Relaxed point defects in KBiO3 (Cmcm)

Each is one defect in a periodic cell, named by the atoms that it adds and removes. Nearby atoms may have rearranged, and its site needn't be the most stable one. Unless it was free, the lattice is the bulk crystal's, which may come from another functional.

O in place of one Bi atom (Bi11K12O37, charge +3), loosely relaxed in r2SCAN:
60
Lattice="5.0487 8.3253 0 5.0487 -8.3253 0 0 0 -12.5704" pbc="T T T"
Bi 6.635 -5.661 -12.511
Bi 8.302 -2.882 -12.533
Bi 6.827 0.007 -12.444
O 1.663 -0.885 -11.761
O 4.685 -0.214 -11.836
O 3.634 1.865 -11.572
O 2.943 -3.733 -11.496
O 4.987 -6.261 -11.353
O 4.949 4.831 -11.383
O 6.991 -3.971 -11.286
O 8.046 -1.172 -11.26
O 7.15 1.751 -11.307
O 4.139 0.716 -10.943
K 3.554 -2.023 -9.532
K 1.604 0.775 -9.383
K 8.77 0.59 -9.321
K 6.591 3.42 -9.342
K 3.689 3.521 -9.314
K 6.487 -2.228 -9.227
O 3.178 -3.828 -7.591
O 2.123 -1.043 -7.588
O 5.169 -0.627 -7.554
O 5.187 -6.207 -7.527
O 7.169 -3.864 -7.459
O 8.173 -1.118 -7.502
O 3.161 1.719 -7.526
O 7.182 1.69 -7.526
O 5.149 4.909 -7.548
Bi 1.754 -2.76 -6.387
Bi 3.541 -5.54 -6.343
Bi 3.542 0.006 -6.347
Bi 6.805 -0.006 -6.297
Bi 1.751 2.765 -6.277
Bi 3.53 5.527 -6.267
O 5.157 -4.899 -5.094
O 3.123 -1.677 -5.139
O 7.157 -1.715 -5.071
O 5.153 0.63 -5.087
O 2.128 1.054 -5.109
O 8.202 1.089 -5.092
O 7.214 3.899 -5.149
O 5.172 6.184 -5.125
O 3.179 3.807 -5.045
K 1.36 -0.683 -3.432
K 6.52 2.23 -3.406
K 3.716 -3.367 -3.291
K 6.632 -3.49 -3.24
K 8.562 -0.657 -3.16
K 3.568 1.965 -3.173
O 7.095 3.864 -1.375
O 7.928 1.11 -1.259
O 4.832 6.067 -1.274
O 5.083 -5.008 -1.227
O 2.736 -1.405 -1.159
O 2.958 3.678 -1.175
O 6.889 -1.723 -1.113
O 1.565 0.633 -1.054
O 2.414 -0.31 -0.299
Bi 3.402 -5.508 -0.059
Bi 6.452 5.387 -0.126

O in place of one Bi atom (Bi11K12O37, charge -1, atomic moments summing to 1.7 μB), loosely relaxed in r2SCAN:
60
Lattice="5.0487 8.3253 0 5.0487 -8.3253 0 0 0 -12.5704" pbc="T T T"
Bi 3.357 5.484 -12.567
Bi 8.252 2.8 -12.55
Bi 6.553 -0.107 -12.383
O 2.711 0.138 -12.017
O 2.909 -3.712 -11.438
O 1.812 -0.765 -11.385
O 5.106 4.972 -11.434
O 4.855 -6.14 -11.317
O 7.13 -4.082 -11.283
O 8.139 -1.161 -11.323
O 2.715 1.37 -11.331
O 6.931 1.75 -11.286
O 5.211 -0.629 -11.017
K 3.577 -1.923 -9.632
K 3.76 3.17 -9.55
K 8.481 0.629 -9.515
K 6.546 -2.284 -9.397
K 6.651 3.58 -9.415
K 1.265 0.672 -9.24
O 7.25 -3.929 -7.517
O 3.199 -3.819 -7.516
O 2.136 -1.076 -7.525
O 8.199 -1.102 -7.522
O 5.176 -0.703 -7.48
O 3.119 1.659 -7.513
O 7.163 1.723 -7.495
O 5.173 4.864 -7.51
O 5.164 -6.216 -7.444
Bi 3.533 -5.535 -6.288
Bi 1.759 -2.767 -6.317
Bi 3.548 -0.015 -6.29
Bi 6.815 -0.012 -6.299
Bi 3.541 5.524 -6.29
Bi 1.773 2.759 -6.242
O 5.167 -4.873 -5.075
O 3.125 -1.69 -5.069
O 7.174 -1.726 -5.086
O 5.178 0.667 -5.102
O 2.15 1.056 -5.061
O 8.207 1.074 -5.074
O 7.173 3.866 -5.104
O 5.165 6.228 -5.126
O 3.169 3.835 -5.03
K 6.511 2.191 -3.265
K 1.345 -0.617 -3.18
K 6.553 -3.477 -3.145
K 3.605 -3.425 -3.111
K 8.483 -0.64 -3.001
K 3.556 1.847 -2.879
O 2.838 -1.705 -1.4
O 5.417 0.711 -1.403
O 1.52 1.189 -1.347
O 6.896 3.79 -1.269
O 4.866 6.16 -1.324
O 4.825 -4.759 -1.152
O 2.941 3.777 -1.198
O 6.918 -1.809 -1.101
O 7.889 1.037 -1.138
Bi 6.634 5.626 -0.232
Bi 6.445 -5.575 -0.077

O in place of one Bi atom (Bi11K12O37, charge -3), loosely relaxed in r2SCAN:
60
Lattice="5.0487 8.3253 0 5.0487 -8.3253 0 0 0 -12.5704" pbc="T T T"
Bi 6.472 -0.003 -12.501
Bi 8.253 2.876 -12.513
O 2.685 -0.034 -11.867
O 5.056 4.912 -11.461
O 2.907 -3.62 -11.416
O 8.127 -1.169 -11.401
O 4.821 -6.108 -11.26
O 7.155 -4.169 -11.276
O 1.587 -0.891 -11.332
O 2.543 1.264 -11.343
O 6.833 1.918 -11.315
O 5.48 -0.461 -10.809
K 3.98 2.821 -9.885
K 3.607 -1.72 -9.766
K 8.25 0.608 -9.627
K 6.6 -2.365 -9.468
K 6.701 3.728 -9.417
K 1.086 0.609 -9.289
O 3.134 1.645 -7.574
O 7.289 -3.926 -7.53
O 3.246 -3.808 -7.464
O 2.159 -1.089 -7.525
O 8.238 -1.094 -7.52
O 5.219 -0.722 -7.468
O 7.181 1.741 -7.466
O 5.22 4.854 -7.47
O 5.17 -6.222 -7.422
Bi 1.801 -2.766 -6.279
Bi 3.574 -0.011 -6.318
Bi 6.852 -0.012 -6.286
Bi 1.811 2.757 -6.278
Bi 3.569 5.518 -6.291
Bi 3.555 -5.534 -6.25
O 5.213 -4.858 -5.09
O 3.167 -1.672 -5.061
O 7.208 -1.732 -5.078
O 5.203 0.683 -5.127
O 2.172 1.051 -5.101
O 3.21 3.817 -5.05
O 5.187 6.242 -5.124
O 8.238 1.066 -5.05
O 7.205 3.864 -5.048
K 1.324 -0.6 -3.151
K 6.593 -3.574 -3.1
K 6.548 2.123 -3.109
K 3.652 -3.372 -3.03
K 8.464 -0.594 -2.905
K 3.562 1.741 -2.813
O 1.295 1.392 -1.647
O 2.776 -1.689 -1.407
O 5.269 0.603 -1.405
O 4.828 6.126 -1.354
O 6.91 3.844 -1.267
O 2.972 3.727 -1.192
O 6.888 -1.832 -1.138
O 4.831 -4.574 -1.01
O 8.079 1.085 -1.029
Bi 6.584 5.674 -0.202
Bi 6.422 -5.655 -0.108
Bi 8.348 -2.864 -0.02

O in place of one Bi atom (Bi11K12O37, charge +2, atomic moments summing to 0.9 μB), loosely relaxed in r2SCAN:
60
Lattice="5.0487 8.3253 0 5.0487 -8.3253 0 0 0 -12.5704" pbc="T T T"
Bi 6.696 -5.574 -12.49
O 1.748 -0.851 -11.757
O 3.023 -3.726 -11.508
O 3.615 1.879 -11.523
O 7.938 -1.073 -11.429
O 7.196 1.781 -11.395
O 4.993 4.934 -11.381
O 5.114 -6.248 -11.338
O 7.042 -3.87 -11.328
O 4.502 -0.187 -11.104
O 4.055 0.935 -10.545
K 3.513 -2.132 -9.452
K 8.654 0.59 -9.45
K 1.497 0.693 -9.384
K 6.563 3.394 -9.424
K 6.483 -2.139 -9.346
K 3.647 3.552 -9.345
O 5.123 -6.228 -7.558
O 3.106 -3.867 -7.573
O 2.067 -1.074 -7.558
O 5.117 4.889 -7.553
O 7.105 -3.858 -7.497
O 8.143 -1.115 -7.535
O 5.107 -0.664 -7.542
O 3.101 1.694 -7.549
O 7.122 1.671 -7.546
Bi 3.492 -5.576 -6.354
Bi 1.704 -2.787 -6.355
Bi 3.485 -0.008 -6.337
Bi 6.758 -0.032 -6.319
Bi 1.695 2.748 -6.319
Bi 3.487 5.52 -6.304
O 5.116 -4.921 -5.121
O 3.091 -1.701 -5.125
O 7.109 -1.745 -5.1
O 5.115 0.621 -5.098
O 2.068 1.041 -5.113
O 8.153 1.06 -5.117
O 3.156 3.773 -5.115
O 7.187 3.871 -5.127
O 5.119 6.174 -5.122
K 3.754 -3.376 -3.268
K 1.394 -0.733 -3.342
K 6.541 2.204 -3.348
K 6.674 -3.587 -3.238
K 8.606 -0.673 -3.205
K 3.553 1.937 -3.173
O 7.167 3.873 -1.383
O 7.084 -1.829 -1.328
O 8.063 1.104 -1.312
O 4.994 6.078 -1.326
O 5.142 -4.978 -1.224
O 2.889 -1.362 -1.107
O 3.086 3.63 -1.138
O 1.745 0.683 -1.015
O 2.549 -0.278 -0.243
Bi 3.459 -5.571 -0.08
Bi 6.63 0.04 -0.113
Bi 6.543 5.396 -0.124
Bi 8.377 -2.776 -0.029

O in place of one Bi atom (Bi11K12O37, charge -2, atomic moments summing to 0.9 μB), loosely relaxed in r2SCAN:
60
Lattice="5.0487 8.3253 0 5.0487 -8.3253 0 0 0 -12.5704" pbc="T T T"
Bi 8.247 2.799 -12.51
O 2.826 -0.016 -11.824
O 2.851 -3.735 -11.368
O 7.942 -1.137 -11.382
O 5.01 5.01 -11.389
O 4.854 -6.163 -11.288
O 7.103 -4.13 -11.295
O 1.785 -0.85 -11.279
O 2.675 1.296 -11.341
O 6.816 1.777 -11.324
O 5.219 -0.634 -11.043
K 3.828 3.027 -9.746
K 3.592 -1.934 -9.628
K 8.391 0.617 -9.614
K 6.556 -2.324 -9.436
K 6.645 3.594 -9.365
K 1.201 0.661 -9.24
O 3.146 1.665 -7.557
O 7.292 -3.914 -7.538
O 3.225 -3.81 -7.479
O 2.162 -1.077 -7.508
O 8.235 -1.093 -7.539
O 5.211 -0.7 -7.5
O 7.206 1.732 -7.495
O 5.226 4.868 -7.475
O 5.182 -6.193 -7.443
Bi 3.561 -5.527 -6.262
Bi 1.8 -2.758 -6.269
Bi 3.582 0.002 -6.31
Bi 6.849 -0.004 -6.311
Bi 1.812 2.772 -6.274
Bi 3.58 5.533 -6.299
O 5.212 -4.855 -5.091
O 3.183 -1.671 -5.06
O 7.212 -1.717 -5.099
O 5.213 0.703 -5.143
O 2.177 1.063 -5.094
O 8.242 1.069 -5.077
O 3.209 3.839 -5.056
O 7.21 3.866 -5.052
O 5.192 6.254 -5.112
K 6.568 -3.517 -3.158
K 6.561 2.102 -3.152
K 1.431 -0.604 -3.119
K 3.62 -3.377 -3.02
K 8.555 -0.608 -2.973
K 3.579 1.887 -2.872
O 1.396 1.344 -1.563
O 5.198 0.613 -1.477
O 2.798 -1.725 -1.298
O 4.839 6.158 -1.3
O 6.903 -1.799 -1.207
O 2.937 3.788 -1.199
O 6.87 3.788 -1.23
O 8.066 1.05 -1.076
O 4.795 -4.614 -1.027
Bi 6.574 5.603 -0.166
Bi 6.419 -5.618 -0.123
Bi 8.319 -2.816 -0.02
Bi 6.418 -0.011 -0.041

K in place of one O atom (Bi12K13O35, charge +1), loosely relaxed in r2SCAN:
60
Lattice="5.0487 8.3253 0 5.0487 -8.3253 0 0 0 -12.5704" pbc="T T T"
Bi 6.624 -5.673 -12.468
Bi 3.383 5.474 -12.516
O 3.072 -3.892 -11.449
O 1.999 -1.052 -11.372
O 8.183 -1.041 -11.412
O 5.139 -0.706 -11.399
O 7.353 1.659 -11.407
O 5.086 4.844 -11.359
O 3.159 1.583 -11.286
O 7.097 -3.806 -11.192
K 5.04 -4.491 -9.542
K 3.56 -1.88 -9.481
K 6.497 3.355 -9.528
K 6.614 -1.868 -9.447
K 8.709 0.49 -9.385
K 1.558 0.587 -9.411
K 3.658 3.391 -9.429
O 5.063 -6.246 -7.592
O 3.062 -3.908 -7.628
O 7.03 -3.905 -7.564
O 7.081 1.612 -7.579
O 5.042 4.834 -7.555
O 2.008 -1.097 -7.538
O 8.119 -1.11 -7.488
O 5.043 -0.711 -7.499
O 3.041 1.653 -7.516
Bi 8.446 2.714 -6.357
Bi 6.68 5.507 -6.371
Bi 6.691 -5.603 -6.303
Bi 6.68 -0.058 -6.29
Bi 3.412 -0.041 -6.281
Bi 3.416 5.494 -6.316
O 5.027 -4.945 -5.165
O 7.063 3.808 -5.174
O 3.018 -1.756 -5.121
O 7.043 -1.775 -5.099
O 5.046 0.631 -5.1
O 2.002 1.033 -5.08
O 8.086 1.033 -5.114
O 3.024 3.807 -5.101
O 5.061 6.155 -5.143
K 6.437 2.09 -3.278
K 3.538 -3.437 -3.224
K 8.628 -0.76 -3.187
K 6.483 -3.515 -3.12
K 1.462 -0.704 -3.14
K 3.544 2.121 -3.103
O 8.013 1.058 -1.387
O 4.892 -4.935 -1.321
O 6.827 3.92 -1.329
O 3.069 -1.753 -1.202
O 7.07 -1.782 -1.221
O 5.128 0.671 -1.215
O 2.104 1.001 -1.233
O 4.975 6.22 -1.179
O 2.917 3.766 -1.104
Bi 8.259 2.852 -0.316
Bi 6.749 -0.06 -0.07
Bi 3.486 -0.008 -0.026
Bi 6.629 5.62 -0.014

K in place of one O atom (Bi12K13O35, charge -1), loosely relaxed in r2SCAN:
60
Lattice="5.0487 8.3253 0 5.0487 -8.3253 0 0 0 -12.5704" pbc="T T T"
Bi 3.407 5.527 -12.491
Bi 6.675 5.552 -12.506
O 1.919 -1.005 -11.387
O 8.193 -1.008 -11.391
O 5.064 -0.778 -11.422
O 3.127 1.581 -11.294
O 7.044 1.591 -11.314
O 5.054 4.875 -11.29
O 3.024 -3.77 -11.247
O 7.082 -3.761 -11.204
K 5.046 -4.431 -9.563
K 3.512 -1.808 -9.481
K 6.593 -1.804 -9.471
K 3.639 3.389 -9.483
K 6.471 3.384 -9.498
K 1.501 0.61 -9.429
K 8.628 0.588 -9.42
O 5.052 -6.21 -7.6
O 3.059 -3.864 -7.594
O 7.03 -3.867 -7.583
O 1.986 -1.054 -7.5
O 8.11 -1.061 -7.491
O 5.041 -0.688 -7.468
O 3.034 1.67 -7.525
O 7.064 1.657 -7.536
O 5.043 4.858 -7.537
Bi 3.4 -5.571 -6.323
Bi 6.691 -5.571 -6.316
Bi 3.408 -0.011 -6.258
Bi 6.68 -0.018 -6.257
Bi 3.412 5.533 -6.327
Bi 6.68 5.537 -6.335
O 5.047 -4.888 -5.163
O 3.029 -1.73 -5.087
O 7.055 -1.743 -5.082
O 5.042 0.677 -5.071
O 1.992 1.066 -5.072
O 8.092 1.067 -5.074
O 3.037 3.833 -5.121
O 7.055 3.837 -5.128
O 5.047 6.194 -5.124
K 3.561 -3.461 -3.128
K 6.532 -3.48 -3.102
K 1.466 -0.72 -3.104
K 8.628 -0.735 -3.116
K 3.578 2.138 -3.112
K 6.499 2.137 -3.137
O 5.029 -4.918 -1.481
O 5.061 0.617 -1.26
O 2.107 1.024 -1.288
O 7.994 1.029 -1.316
O 3.041 -1.758 -1.186
O 7.064 -1.767 -1.187
O 7.016 3.847 -1.165
O 5.035 6.164 -1.164
O 3.035 3.813 -1.117
Bi 3.439 -5.555 -0.097
Bi 6.624 -5.597 -0.02
Bi 3.434 -0.011 -0.031
Bi 6.688 -0.02 -0.038

K in place of one O atom (Bi12K13O35, charge +2, atomic moments summing to 0.8 μB), loosely relaxed in r2SCAN:
60
Lattice="5.0487 8.3253 0 5.0487 -8.3253 0 0 0 -12.5704" pbc="T T T"
O 5.123 4.929 -11.473
O 8.057 -1.242 -11.375
O 2.061 -1.041 -11.419
O 5.131 -0.753 -11.43
O 3.115 1.671 -11.362
O 5.052 -6.214 -11.305
O 3.145 -3.877 -11.305
O 7.133 1.618 -11.335
K 6.497 3.394 -9.463
K 4.993 -4.438 -9.365
K 3.494 -1.837 -9.41
K 6.522 -1.772 -9.352
K 8.705 0.536 -9.426
K 1.51 0.638 -9.449
K 3.654 3.447 -9.426
O 3.054 -3.855 -7.598
O 7.043 -3.852 -7.602
O 7.093 1.672 -7.559
O 5.045 4.889 -7.561
O 5.052 -6.229 -7.537
O 1.972 -1.03 -7.504
O 8.107 -1.046 -7.497
O 5.045 -0.637 -7.504
O 3.03 1.707 -7.539
Bi 3.399 -5.555 -6.321
Bi 6.691 -5.552 -6.31
Bi 3.413 0.013 -6.289
Bi 6.682 0.015 -6.277
Bi 3.423 5.563 -6.333
Bi 6.682 5.556 -6.347
O 5.044 -4.872 -5.152
O 3.083 -1.739 -5.145
O 7.083 -1.691 -5.092
O 5.046 0.69 -5.094
O 2.031 1.101 -5.072
O 8.081 1.104 -5.088
O 7.044 3.848 -5.146
O 3.014 3.88 -5.122
O 5.065 6.202 -5.132
K 8.801 -0.575 -3.282
K 3.567 -3.506 -3.215
K 6.491 -3.39 -3.184
K 1.636 -0.703 -3.206
K 6.567 2.095 -3.158
K 3.643 2.201 -3.202
O 5.019 -4.951 -1.255
O 7.207 -1.643 -1.34
O 2.11 1.034 -1.284
O 5.319 6.321 -1.319
O 3.227 -1.744 -1.221
O 5.125 0.703 -1.224
O 8.168 1.028 -1.215
O 7.09 3.821 -1.183
O 3.081 3.958 -1.112
Bi 3.691 5.725 -0.236
Bi 6.732 -0.018 -0.053
Bi 1.65 2.662 -0.085
Bi 3.435 -5.598 -0.005
Bi 1.821 -2.775 -0.014
Bi 3.519 -0.01 -0.045

K in place of one Bi atom (Bi11K13O36, charge -4), loosely relaxed in r2SCAN:
60
Lattice="5.0487 8.3253 0 5.0487 -8.3253 0 0 0 -12.5704" pbc="T T T"
Bi 6.611 -5.547 -12.569
K 3.395 -0.008 -12.566
Bi 6.642 0.007 -12.567
Bi 3.367 -5.534 -12.527
O 4.938 4.678 -11.479
O 6.918 -3.722 -11.417
O 8.217 -1.059 -11.419
O 4.963 -6.156 -11.287
O 2.994 -3.855 -11.323
O 7.056 1.717 -11.306
O 2.804 1.964 -11.177
O 1.637 -1.363 -11.097
O 5.381 -0.648 -11.097
K 3.678 -2.022 -9.646
K 6.654 -2.081 -9.458
K 1.465 0.612 -9.545
K 8.644 0.647 -9.547
K 6.453 3.496 -9.524
K 3.52 3.578 -9.486
O 3.082 -3.832 -7.557
O 5.113 -6.245 -7.484
O 2.077 -1.057 -7.514
O 8.167 -1.072 -7.467
O 5.111 -0.714 -7.455
O 3.091 1.715 -7.497
O 7.103 1.694 -7.542
O 5.07 4.873 -7.463
O 7.08 -3.825 -7.439
Bi 3.457 -5.541 -6.344
Bi 1.69 -2.76 -6.311
Bi 3.473 0.004 -6.281
Bi 6.744 0.004 -6.285
Bi 1.69 2.766 -6.257
Bi 3.457 5.55 -6.227
O 5.071 -4.865 -5.109
O 3.089 -1.708 -5.068
O 5.114 0.721 -5.11
O 8.168 1.079 -5.105
O 7.076 3.828 -5.134
O 5.112 6.251 -5.087
O 7.102 -1.687 -5.03
O 2.078 1.067 -5.047
O 3.079 3.844 -5.012
K 3.514 -3.587 -3.086
K 6.662 2.079 -3.107
K 6.448 -3.479 -3.047
K 1.46 -0.606 -3.029
K 8.638 -0.642 -3.021
K 3.688 2.032 -2.918
O 5.379 0.661 -1.46
O 1.655 1.356 -1.463
O 2.798 -1.962 -1.403
O 7.051 -1.707 -1.257
O 2.986 3.868 -1.252
O 4.958 6.165 -1.284
O 4.941 -4.684 -1.1
O 8.223 1.061 -1.142
O 6.916 3.724 -1.149
Bi 3.366 5.541 -0.041
Bi 6.607 5.555 -0.004

K in place of one Bi atom (Bi11K13O36, charge -2, atomic moments summing to 1.7 μB), loosely relaxed in r2SCAN:
60
Lattice="5.0487 8.3253 0 5.0487 -8.3253 0 0 0 -12.5704" pbc="T T T"
Bi 8.362 2.82 -12.517
Bi 6.494 5.562 -12.365
O 4.979 -6.186 -11.391
O 6.934 -3.902 -11.393
O 8.162 -1.097 -11.431
O 4.841 4.649 -11.412
O 7.021 1.722 -11.318
O 2.852 2.118 -11.283
O 2.908 -3.885 -11.243
O 5.326 -0.676 -11.147
O 1.635 -1.268 -11.04
K 3.679 -2.042 -9.581
K 8.679 0.599 -9.573
K 1.517 0.717 -9.498
K 6.632 -2.093 -9.448
K 6.426 3.381 -9.421
K 3.523 3.604 -9.384
O 3.104 -3.842 -7.566
O 7.163 1.664 -7.554
O 5.156 -6.229 -7.491
O 2.103 -1.051 -7.518
O 8.186 -1.088 -7.466
O 5.141 -0.698 -7.457
O 3.124 1.723 -7.49
O 5.094 4.879 -7.458
O 7.093 -3.815 -7.406
Bi 3.488 -5.55 -6.356
Bi 1.719 -2.762 -6.325
Bi 3.502 0.002 -6.286
Bi 6.78 0.002 -6.281
Bi 1.721 2.764 -6.243
Bi 3.492 5.552 -6.212
O 7.097 3.823 -5.159
O 5.096 -4.877 -5.11
O 3.126 -1.717 -5.082
O 5.138 0.703 -5.112
O 2.096 1.047 -5.053
O 8.178 1.099 -5.093
O 5.158 6.23 -5.072
O 7.165 -1.664 -5.014
O 3.11 3.841 -5.005
K 3.552 -3.598 -3.189
K 6.455 -3.394 -3.14
K 1.543 -0.74 -3.05
K 6.612 2.131 -3.126
K 8.702 -0.571 -3.005
K 3.665 2.031 -2.995
O 1.626 1.283 -1.528
O 5.315 0.69 -1.439
O 2.852 -2.156 -1.266
O 7.037 -1.704 -1.27
O 2.932 3.871 -1.306
O 8.151 1.135 -1.162
O 6.954 3.937 -1.18
O 4.978 6.187 -1.169
O 4.861 -4.633 -1.14
Bi 6.505 -5.554 -0.182
Bi 8.354 -2.805 -0.054
K 3.331 -0.014 -0.015
Bi 6.602 0.013 -0.01

K in place of one Bi atom (Bi11K13O36, charge -3, atomic moments summing to 0.9 μB), relaxed in r2SCAN:
60
Lattice="5.0487 8.3253 0 5.0487 -8.3253 0 0 0 -12.5704" pbc="T T T"
K 3.34 -0.005 -12.568
Bi 3.363 -5.532 -12.518
Bi 6.565 5.528 -12.483
O 4.894 4.654 -11.459
O 6.923 -3.773 -11.417
O 8.201 -1.071 -11.424
O 4.993 -6.154 -11.311
O 2.972 -3.873 -11.292
O 7.061 1.715 -11.307
O 2.852 2.008 -11.241
O 1.632 -1.35 -11.076
O 5.361 -0.645 -11.112
K 3.683 -2.033 -9.623
K 6.646 -2.089 -9.458
K 1.499 0.641 -9.54
K 8.665 0.628 -9.547
K 6.437 3.452 -9.491
K 3.51 3.584 -9.456
O 3.082 -3.835 -7.558
O 5.123 -6.241 -7.482
O 2.082 -1.057 -7.517
O 8.166 -1.08 -7.466
O 5.115 -0.706 -7.455
O 3.095 1.715 -7.494
O 7.116 1.686 -7.543
O 5.073 4.874 -7.458
O 7.083 -3.827 -7.43
Bi 3.461 -5.544 -6.349
Bi 1.694 -2.76 -6.317
Bi 3.477 0.003 -6.284
Bi 6.751 0.003 -6.285
Bi 1.695 2.764 -6.252
Bi 3.462 5.549 -6.221
O 5.073 -4.87 -5.112
O 3.093 -1.711 -5.074
O 5.116 0.709 -5.112
O 2.082 1.061 -5.051
O 8.166 1.086 -5.104
O 7.082 3.831 -5.14
O 5.123 6.245 -5.087
O 7.115 -1.681 -5.028
O 3.082 3.842 -5.011
K 3.522 -3.584 -3.122
K 6.442 -3.448 -3.077
K 6.648 2.097 -3.113
K 1.495 -0.637 -3.029
K 8.663 -0.621 -3.023
K 3.685 2.043 -2.948
O 5.358 0.66 -1.456
O 1.639 1.351 -1.489
O 2.848 -2.021 -1.327
O 7.056 -1.701 -1.266
O 2.975 3.882 -1.276
O 6.931 3.789 -1.156
O 4.989 6.162 -1.249
O 4.907 -4.651 -1.107
O 8.203 1.084 -1.145
Bi 6.581 -5.53 -0.072
Bi 8.399 -2.783 -0.049
Bi 6.628 0.007 0

K in place of one Bi atom (Bi11K13O36, charge -1, atomic moments summing to 2.5 μB), loosely relaxed in r2SCAN:
60
Lattice="5.0487 8.3253 0 5.0487 -8.3253 0 0 0 -12.5704" pbc="T T T"
Bi 3.317 -5.44 -12.54
K 3.391 -0.006 -12.502
Bi 6.46 5.596 -12.334
O 4.948 -6.179 -11.412
O 6.936 -3.944 -11.384
O 7.898 -1.124 -11.387
O 7.024 1.701 -11.397
O 4.804 4.689 -11.376
O 2.866 2.136 -11.271
O 2.884 -3.862 -11.225
O 5.441 -0.779 -11.2
O 1.618 -1.232 -11.015
K 8.679 0.561 -9.567
K 3.595 -2.056 -9.503
K 1.512 0.761 -9.44
K 6.436 3.336 -9.412
K 6.535 -2.232 -9.331
K 3.547 3.597 -9.336
O 3.112 -3.846 -7.578
O 7.183 1.655 -7.57
O 5.17 -6.225 -7.494
O 8.175 -1.119 -7.489
O 2.1 -1.041 -7.506
O 5.143 -0.691 -7.476
O 3.139 1.719 -7.472
O 5.108 4.877 -7.46
O 7.107 -3.837 -7.383
Bi 3.502 -5.552 -6.363
Bi 1.731 -2.764 -6.328
Bi 3.516 -0.003 -6.276
Bi 6.791 -0.004 -6.297
Bi 1.728 2.752 -6.221
Bi 3.508 5.544 -6.205
O 7.114 3.825 -5.169
O 5.101 -4.887 -5.1
O 3.149 -1.731 -5.087
O 5.156 0.687 -5.111
O 8.179 1.1 -5.108
O 5.174 6.224 -5.067
O 7.181 -1.662 -5.022
O 2.106 1.035 -5.039
O 3.124 3.835 -4.992
K 3.542 -3.589 -3.192
K 6.446 -3.373 -3.187
K 6.574 2.177 -3.184
K 1.576 -0.747 -3.08
K 8.765 -0.559 -3.092
K 3.635 2.032 -3.014
O 1.666 1.214 -1.463
O 5.284 0.692 -1.45
O 7.085 -1.682 -1.326
O 8.218 1.213 -1.258
O 2.893 3.873 -1.318
O 2.856 -2.129 -1.229
O 6.923 3.971 -1.154
O 4.875 -4.586 -1.135
O 4.929 6.248 -1.094
Bi 6.49 -5.578 -0.193
Bi 6.715 0.092 -0.199
Bi 8.31 -2.839 -0.043

Bi in place of one O atom (Bi13K12O35, charge +1), loosely relaxed in r2SCAN:
60
Lattice="5.0487 8.3253 0 5.0487 -8.3253 0 0 0 -12.5704" pbc="T T T"
Bi 8.324 2.766 -12.452
Bi 5.263 -3.061 -12.414
Bi 1.662 -2.707 -12.445
Bi 6.908 -0.064 -12.432
Bi 3.524 5.2 -12.394
O 2.961 1.753 -11.659
O 2.055 -0.874 -11.536
O 4.99 -5.861 -11.318
O 3.228 -3.686 -11.313
O 5.135 -0.807 -11.317
O 8.103 -1.2 -11.216
O 7.045 1.665 -11.198
O 5.348 4.873 -11.118
K 1.518 0.849 -9.531
K 3.804 3.265 -9.455
K 3.477 -1.904 -9.329
K 8.731 0.634 -9.346
K 6.743 3.498 -9.323
K 6.477 -2.062 -9.234
O 7.183 -3.905 -7.615
O 5.08 -6.205 -7.503
O 8.123 -1.06 -7.493
O 3.079 1.681 -7.523
O 7.116 1.697 -7.47
O 5.113 4.879 -7.516
O 3.154 -3.79 -7.438
O 1.988 -1.001 -7.439
O 5.081 -0.648 -7.446
Bi 3.458 -5.554 -6.257
Bi 6.724 -5.539 -6.332
Bi 3.458 5.544 -6.336
Bi 6.719 5.559 -6.288
Bi 3.455 0.03 -6.24
Bi 6.733 0.008 -6.241
O 5.086 -4.891 -5.095
O 7.079 -1.731 -5.106
O 7.041 3.81 -5.091
O 3.013 3.901 -5.101
O 5.056 6.16 -5.083
O 3.028 -1.667 -5.033
O 5.111 0.687 -5.045
O 8.182 1.035 -5.036
O 2.117 1.175 -5.038
K 1.192 -0.548 -3.422
K 6.293 -3.428 -3.303
K 3.822 2.349 -3.197
K 3.256 -3.358 -3.128
K 6.728 2.013 -3.078
K 8.447 -0.947 -3.011
O 2.625 0.538 -1.713
O 4.64 -4.599 -1.252
O 2.44 3.743 -1.231
O 8.314 1.001 -1.069
O 5.028 6.111 -1.086
O 6.841 -1.836 -1.048
O 5.402 0.777 -1.039
O 6.871 3.821 -1.012
O 3.66 -1.995 -0.878
Bi 1.343 2.049 -0.621
Bi 3.689 0.049 -0.061

Bi in place of one O atom (Bi13K12O35, charge +3), loosely relaxed in r2SCAN:
60
Lattice="5.0487 8.3253 0 5.0487 -8.3253 0 0 0 -12.5704" pbc="T T T"
Bi 5.324 -2.918 -12.463
Bi 1.776 -2.752 -12.489
Bi 3.536 0.029 -12.462
Bi 6.717 0.039 -12.548
O 4.887 -6.356 -11.448
O 3.259 -3.829 -11.365
O 7.988 -1.176 -11.392
O 2.133 -1.048 -11.337
O 5.12 -0.809 -11.324
O 2.89 1.674 -11.349
O 6.988 1.694 -11.286
O 5.198 4.954 -11.339
K 8.634 0.633 -9.356
K 3.701 3.354 -9.382
K 1.432 0.61 -9.29
K 6.61 3.488 -9.318
K 3.614 -2.052 -9.234
K 6.576 -2.055 -9.213
O 7.162 -3.889 -7.55
O 5.102 -6.207 -7.52
O 3.122 -3.853 -7.489
O 2.04 -1.068 -7.456
O 8.171 -1.066 -7.478
O 5.117 -0.651 -7.483
O 3.09 1.668 -7.517
O 7.115 1.691 -7.491
O 5.113 4.883 -7.517
Bi 3.481 -5.567 -6.29
Bi 3.484 -0.006 -6.268
Bi 6.748 -0.002 -6.264
Bi 1.693 2.759 -6.311
Bi 3.484 5.532 -6.303
Bi 6.74 5.526 -6.291
O 5.11 -4.914 -5.083
O 3.135 -1.739 -5.092
O 7.118 -1.723 -5.087
O 5.11 0.648 -5.052
O 2.095 1.094 -5.061
O 8.159 1.063 -5.055
O 3.073 3.848 -5.078
O 7.087 3.808 -5.096
O 5.1 6.157 -5.068
K 1.483 -0.722 -3.387
K 3.505 -3.486 -3.254
K 6.469 -3.442 -3.333
K 8.642 -0.704 -3.229
K 3.637 2.134 -3.21
K 6.552 2.08 -3.242
O 2.137 0.705 -1.345
O 4.822 -4.771 -1.178
O 6.602 -1.673 -1.216
O 8.118 1.011 -1.214
O 5.469 6.464 -1.23
O 6.937 3.85 -1.14
O 5.071 0.896 -0.989
O 3.625 -1.952 -0.913
O 2.453 3.981 -0.631
Bi 1.421 2.268 -0.192
Bi 3.758 5.686 -0.174
Bi 8.28 2.719 0
